Relaxed surfaces of Ti5TaC3 (C2/m)

Miller indices refer to the conventional cell with roughly a = 10.6 Å, b = 18.4 Å, c = 6.1 Å, beta = 125.3°. A slab's termination, or an adsorbate's site, needn't be the most stable one. Unless it was free, the lattice is the bulk crystal's, which may come from another functional.

A (100) slab (36 C, 12 Ta and 60 Ti atoms, net moment 5.1 μB), relaxed in r2SCAN with the first 36 atoms held:
108
Lattice="6.1003 0 0 0 18.338 0 0 0 25.7944" pbc="T T F"
Ti 4.607 1.594 11.761
C 3.092 3.041 11.814
C 0.042 3.055 11.814
Ti 1.582 4.522 11.847
Ti 4.603 4.522 11.782
Ti 1.571 7.714 11.844
Ti 4.614 7.714 11.784
C 0.042 9.169 11.814
C 3.092 9.169 11.814
Ti 1.571 10.624 11.844
Ti 4.614 10.624 11.784
Ti 1.582 13.816 11.847
Ti 4.603 13.816 11.782
C 0.042 15.283 11.814
C 3.092 15.297 11.814
Ti 4.607 16.744 11.761
Ti 1.578 1.594 11.867
Ti 1.578 16.744 11.867
Ti 3.048 3.047 13.926
Ta 0.091 3.059 13.94
Ti 0.142 9.169 13.912
Ti 3.028 9.169 13.906
Ta 0.091 15.279 13.94
Ti 3.048 15.291 13.926
Ti 0.121 0 14.033
Ti 3.007 0 14.028
C 1.582 1.528 13.974
C 1.574 4.585 13.97
Ti 0.1 6.122 14.014
Ta 3.058 6.11 14
C 1.567 7.641 13.965
C 1.567 10.697 13.965
Ti 0.1 12.216 14.014
Ta 3.058 12.228 14
C 1.574 13.754 13.97
C 1.582 16.81 13.974
C 0.042 0 7.412
C 3.076 0 7.437
C 0.042 6.119 7.431
C 3.084 6.119 7.408
C 0.042 12.219 7.431
C 3.084 12.219 7.408
Ti 4.613 1.418 7.594
Ti 4.611 4.7 7.596
Ti 1.564 7.529 7.634
Ti 4.611 7.541 7.606
Ti 1.564 10.81 7.634
Ti 4.611 10.797 7.606
Ti 4.611 13.638 7.596
Ti 4.613 16.92 7.594
Ti 1.553 1.42 7.655
Ti 1.56 4.687 7.652
Ti 1.56 13.651 7.652
Ti 1.553 16.918 7.655
Ti 3.151 0 9.616
Ti 6.092 0 9.612
Ti 0.007 6.121 9.632
Ta 3.097 6.115 9.646
Ti 0.007 12.217 9.632
Ta 3.097 12.223 9.646
C 4.598 1.515 9.675
Ti 3.141 3.05 9.686
Ta 6.083 3.056 9.673
C 4.613 4.599 9.684
C 4.625 7.632 9.684
Ti 3.162 9.169 9.699
Ti 6.042 9.169 9.701
C 4.625 10.706 9.684
C 4.613 13.739 9.684
Ti 3.141 15.288 9.686
Ta 6.083 15.282 9.673
C 4.598 16.823 9.675
C 0.037 0 16.101
C 3.117 0 16.106
Ti 1.575 1.449 16.113
Ti 4.635 1.485 16.145
Ti 4.658 4.608 16.148
Ti 1.568 4.656 16.11
C 0.045 6.138 16.099
C 3.119 6.12 16.097
Ti 1.565 7.583 16.091
Ti 1.565 10.755 16.091
C 0.045 12.2 16.099
C 3.119 12.218 16.097
Ti 1.568 13.682 16.11
Ti 4.658 13.73 16.148
Ti 1.575 16.889 16.113
Ti 4.635 16.853 16.145
Ti 4.645 7.616 16.17
Ti 4.645 10.722 16.17
Ta 6.078 3.064 18.042
Ta 6.078 15.274 18.042
Ti 3.178 3.045 18.14
Ti 3.194 9.169 18.141
Ti 3.178 15.293 18.14
Ti 3.221 0 18.172
Ti 6.057 0 18.17
Ta 3.187 6.099 18.167
Ti 6.07 6.115 18.183
Ti 6.025 9.169 18.157
Ta 3.187 12.239 18.167
Ti 6.07 12.223 18.183
C 4.628 1.545 18.354
C 4.625 4.575 18.393
C 4.622 7.637 18.382
C 4.622 10.701 18.382
C 4.625 13.763 18.393
C 4.628 16.793 18.354

A (13-1) slab (36 C, 12 Ta and 60 Ti atoms, net moment 5.6 μB), relaxed in r2SCAN with the first 36 atoms held:
108
Lattice="8.6223 0 0 4.2813 12.9538 0 0 0 25.8112" pbc="T T F"
Ti 2.091 0.011 11.776
C 2.131 2.141 11.819
Ti 8.63 2.087 11.785
C 4.281 4.311 11.829
Ti 6.392 4.343 11.79
Ti 4.329 6.405 11.78
C 6.437 6.454 11.824
C 8.582 8.618 11.819
Ti 10.674 8.669 11.768
Ti 8.608 10.723 11.769
C 10.728 10.782 11.813
Ti 10.772 12.893 11.848
C 12.884 12.926 11.808
Ti 4.254 2.195 11.852
Ti 2.17 4.271 11.861
Ti 8.557 6.513 11.868
Ti 6.491 8.568 11.869
Ti 4.213 10.831 11.857
Ta 2.166 2.173 13.946
Ti 4.233 4.266 13.924
Ti 6.495 6.529 13.912
Ti 8.557 8.573 13.924
Ti 12.856 12.907 13.924
Ti 4.329 0.021 14.031
C 4.291 2.147 13.979
Ta 6.417 2.114 14.005
C 2.126 4.31 13.973
Ti 8.628 4.354 14.031
Ti 10.69 6.398 14.043
C 8.592 6.464 13.978
C 6.437 8.617 13.983
Ti 4.329 8.662 14.031
C 4.271 10.781 13.977
Ta 6.397 10.754 14.009
Ta 10.768 10.813 13.95
C 10.733 12.941 13.978
C 6.437 2.134 7.409
C 8.591 4.296 7.415
C 10.735 6.458 7.408
C 4.268 8.626 7.428
C 6.415 10.764 7.433
C 8.578 12.932 7.425
Ti 6.36 0.054 7.628
Ti 8.519 2.213 7.592
Ti 6.508 4.217 7.593
Ti 2.051 4.37 7.648
Ti 8.654 6.377 7.636
Ti 4.192 6.538 7.592
Ti 10.8 8.541 7.602
Ti 4.348 10.696 7.643
Ti 8.503 10.847 7.609
Ti 6.496 12.853 7.6
Ti 4.344 2.059 7.655
Ti 6.348 8.69 7.654
Ta 6.448 2.145 9.643
Ti 8.575 4.277 9.624
Ta 10.747 6.464 9.648
Ti 4.234 8.597 9.619
Ti 6.453 10.819 9.615
Ti 8.55 12.897 9.629
Ti 0.026 0.014 9.692
Ta 2.092 2.099 9.677
C 8.586 2.142 9.683
Ti 4.312 4.335 9.694
C 6.445 4.285 9.686
Ta 6.387 6.412 9.674
C 4.264 6.469 9.685
C 10.742 8.619 9.678
Ti 8.618 8.67 9.696
Ti 10.667 10.71 9.706
C 8.562 10.781 9.679
C 6.42 12.913 9.684
Ti 6.402 0.039 16.127
Ti 4.35 2.099 16.121
C 6.461 2.157 16.124
C 8.598 4.294 16.116
Ti 2.074 4.355 16.106
Ti 8.631 6.407 16.103
C 10.76 6.478 16.102
C 4.274 8.609 16.097
Ti 6.389 8.659 16.109
Ti 4.307 10.727 16.118
C 6.444 10.797 16.105
C 8.566 12.952 16.122
Ti 8.594 2.178 16.171
Ti 6.49 4.286 16.184
Ti 4.269 6.505 16.174
Ti 10.774 8.614 16.156
Ti 8.592 10.821 16.157
Ti 6.448 12.947 16.161
Ti 0.028 0.051 18.143
Ta 6.39 6.426 18.084
Ta 10.69 10.729 18.064
Ti 2.056 2.053 18.167
Ti 6.527 2.241 18.185
Ti 8.546 4.238 18.193
Ti 4.368 4.372 18.163
Ta 2.19 6.53 18.182
Ti 4.223 8.573 18.19
Ti 8.64 8.672 18.159
Ta 6.491 10.831 18.174
Ti 8.512 12.878 18.189
C 8.609 2.138 18.364
C 6.449 4.329 18.392
C 4.291 6.469 18.406
C 10.737 8.627 18.401
C 8.588 10.773 18.4
C 6.41 12.929 18.381

A (130) slab (36 C, 12 Ta and 60 Ti atoms, net moment 23.4 μB), relaxed in r2SCAN with the first 39 atoms held:
108
Lattice="6.1003 0 0 -3.0079 15.8538 0 0 0 29.8659" pbc="T T F"
C 1.511 2.657 12.437
C 4.59 7.949 12.443
C 1.546 13.23 12.44
Ti 0.044 1.819 13.704
Ta 3.001 1.8 13.706
Ti 1.514 4.338 13.709
Ti -0.086 7.109 13.72
Ti 3.129 7.113 13.723
Ti -1.514 9.637 13.728
Ti 0.072 12.376 13.72
Ta 3.03 12.372 13.702
Ti 1.539 14.926 13.718
Ti 4.586 4.425 13.77
Ti 1.542 9.686 13.763
Ti -1.483 14.979 13.756
C 1.518 0.893 14.933
C 0 3.544 14.921
C 3.05 3.536 14.932
C 4.59 6.182 14.935
C 0.014 8.82 14.933
C 3.064 8.82 14.933
C 1.539 11.458 14.931
C 0.028 14.096 14.945
C 3.078 14.104 14.934
Ti 1.511 2.661 16.11
Ti 4.589 2.714 16.148
Ti -0.044 5.263 16.146
Ti 1.542 8.003 16.138
Ti 4.586 7.954 16.103
Ti 0.114 10.531 16.146
Ti 2.999 10.527 16.143
Ti 1.542 13.215 16.095
Ta 3.099 5.267 16.164
Ti -1.486 13.302 16.157
Ta -2.973 15.84 16.16
Ti -0.016 15.821 16.162
C 4.582 4.41 17.426
C 1.539 9.691 17.423
C -1.483 14.983 17.429
C 1.528 6.176 7.619
C -1.499 11.47 7.616
Ta 2.965 5.35 8.727
Ti 0.075 5.358 8.701
Ti 1.507 7.84 8.703
Ta -0.074 10.642 8.732
Ti 3.141 10.66 8.699
Ti -1.523 13.136 8.694
Ti 3.081 0.065 8.796
Ti 6.012 0.07 8.791
Ti 1.516 2.649 8.834
Ti 4.56 2.596 8.782
Ti 4.589 7.938 8.83
Ti 1.553 13.252 8.828
C 3.044 1.791 9.947
C 1.511 4.428 9.935
C -0.005 7.055 9.938
C 3.05 7.062 9.939
C -1.518 9.713 9.938
C 0.012 12.358 9.931
C 3.065 12.364 9.918
C -0.015 1.792 9.956
C 1.56 14.997 9.952
Ti 4.561 0.917 11.139
Ti 1.518 0.959 11.166
Ti 0.079 3.507 11.171
Ti 2.981 3.5 11.172
Ti 1.511 6.184 11.163
Ti 4.587 6.245 11.185
Ti -0.027 8.789 11.183
Ta 3.087 8.81 11.179
Ti -1.527 11.486 11.174
Ti 1.558 11.522 11.166
Ta 0.049 14.094 11.187
Ti 3.036 14.089 11.169
Ti 1.522 0.821 18.711
Ti 4.581 0.865 18.734
Ta -0.022 3.547 18.683
Ti 3.095 3.551 18.703
Ti 4.571 6.119 18.707
Ti 1.556 6.157 18.703
Ti 0.069 8.85 18.687
Ta 3.036 8.826 18.687
Ti 1.551 11.383 18.681
Ti -1.474 11.455 18.727
Ti -0.05 14.14 18.689
Ti 3.152 14.139 18.702
C 4.572 2.641 19.924
C 0.015 5.287 19.943
C 1.55 7.927 19.941
C 0.033 10.584 19.91
C 3.085 10.571 19.898
C -1.472 13.209 19.899
C 0.052 15.841 19.921
C 3.089 15.845 19.933
C 3.066 5.279 19.957
Ti 4.577 4.389 21.045
Ti 1.553 9.712 21.044
Ti -1.479 14.97 21.043
Ti -0.039 1.716 21.074
Ti 3.128 1.708 21.08
Ta 0.103 7.007 21.145
Ti -1.477 9.803 21.126
Ti -0.038 12.282 21.124
Ta 3.166 12.286 21.085
Ti 1.574 15.006 21.078
Ti 1.55 4.506 21.176
Ti 2.989 6.985 21.181
C 1.528 6.168 22.26

A (20-1) slab (36 C, 12 Ta and 60 Ti atoms, net moment 22.3 μB), relaxed in r2SCAN with the first 36 atoms held:
108
Lattice="10.5458 0 0 -5.2729 9.169 0 0 0 28.5993" pbc="T T F"
Ti 7.934 1.455 12.441
Ta 5.226 3.059 12.438
Ta -0.047 6.11 12.438
Ti 2.661 7.714 12.441
Ti 5.286 0 12.516
Ti 10.447 0 12.463
Ti 2.676 1.594 12.46
Ti 0.009 3.047 12.488
Ti 2.657 4.522 12.451
Ti -2.616 4.647 12.451
Ti 5.282 6.122 12.488
Ti -2.597 7.575 12.46
C 7.033 0 13.668
C -0.876 1.528 13.659
C 4.396 1.528 13.677
C 1.76 3.041 13.668
C -0.876 4.585 13.668
C 4.397 4.585 13.668
C -3.512 6.128 13.668
C -0.877 7.641 13.677
C 4.397 7.641 13.659
Ti 8.781 0 14.82
Ti 3.512 3.047 14.848
Ti -1.761 6.122 14.848
Ti 3.62 0 14.873
Ti 6.132 1.455 14.895
Ti 0.845 1.594 14.875
Ta -1.705 3.059 14.898
Ti 0.864 4.522 14.884
Ti 6.137 4.647 14.884
Ta 3.567 6.11 14.898
Ti 6.118 7.575 14.875
Ti 0.86 7.714 14.895
C 5.277 0 16.162
C 0.004 3.055 16.162
C 5.277 6.114 16.162
Ti 3.431 0 7.516
Ti 0.88 1.469 7.499
Ti 6.205 1.617 7.472
Ti 3.503 3.057 7.542
Ta 8.691 3.057 7.51
Ti 6.178 4.492 7.465
Ti 0.905 4.677 7.465
Ti -1.77 6.112 7.542
Ta 3.418 6.112 7.51
Ti 0.932 7.552 7.472
Ti -4.393 7.7 7.499
Ti 8.787 0 7.556
C 10.542 0 8.678
C 2.628 1.526 8.661
C 7.897 1.526 8.703
C 5.27 3.042 8.661
C 2.624 4.588 8.691
C 7.897 4.581 8.691
C -0.003 6.127 8.661
C -2.645 7.643 8.661
C 2.624 7.643 8.703
Ti 1.748 0 9.842
Ti 7.126 0 9.899
Ti 9.642 1.463 9.913
Ti 4.351 1.591 9.885
Ti 7.007 3.047 9.878
Ta 1.797 3.059 9.919
Ti 4.373 4.531 9.897
Ti -0.9 4.638 9.897
Ta -3.476 6.11 9.919
Ti 1.735 6.122 9.878
Ti -0.921 7.578 9.885
Ti 4.369 7.706 9.913
C 8.79 0 11.179
C 3.516 3.056 11.176
C -1.757 6.113 11.176
Ti 1.772 0 17.433
Ti 6.955 0 17.438
Ti 4.414 1.469 17.408
Ti -0.852 1.574 17.431
Ta 1.728 3.066 17.412
Ti 7.049 3.051 17.423
Ti -0.868 4.535 17.429
Ti 4.405 4.634 17.429
Ti 1.776 6.119 17.423
Ta 7.001 6.104 17.412
Ti 4.421 7.595 17.431
Ti -0.859 7.7 17.408
C 3.517 0 18.648
C 0.882 1.526 18.659
C 6.157 1.529 18.652
C 8.798 3.038 18.674
C 0.888 4.586 18.666
C 6.161 4.583 18.666
C 3.525 6.131 18.674
C -4.391 7.643 18.659
C 0.884 7.64 18.652
Ti 5.259 0 19.754
Ti 0.005 3.042 19.769
Ti 5.278 6.127 19.769
Ti 0.13 0 19.877
Ti 2.598 1.429 19.884
Ti 7.867 1.611 19.884
Ta 5.369 3.059 19.866
Ti 7.881 4.475 19.899
Ti 2.608 4.694 19.899
Ta 0.096 6.11 19.866
Ti 2.594 7.558 19.884
Ti -2.675 7.74 19.884
C 1.776 0 20.94
C 7.019 3.04 20.972
C 1.746 6.129 20.972
